Relaxed crystal structures

MnPt7 (P4/mmm), relaxed in r2SCAN:
{"group": "P4/mmm", "cell": {"a": 3.911, "c": 7.907}, "sites": [["Mn", "1a", 0, 0, 0], ["Pt", "1c", 0.5, 0.5, 0], ["Pt", "4i", 0, 0.5, 0.2446], ["Pt", "1b", 0, 0, 0.5], ["Pt", "1d", 0.5, 0.5, 0.5]]}
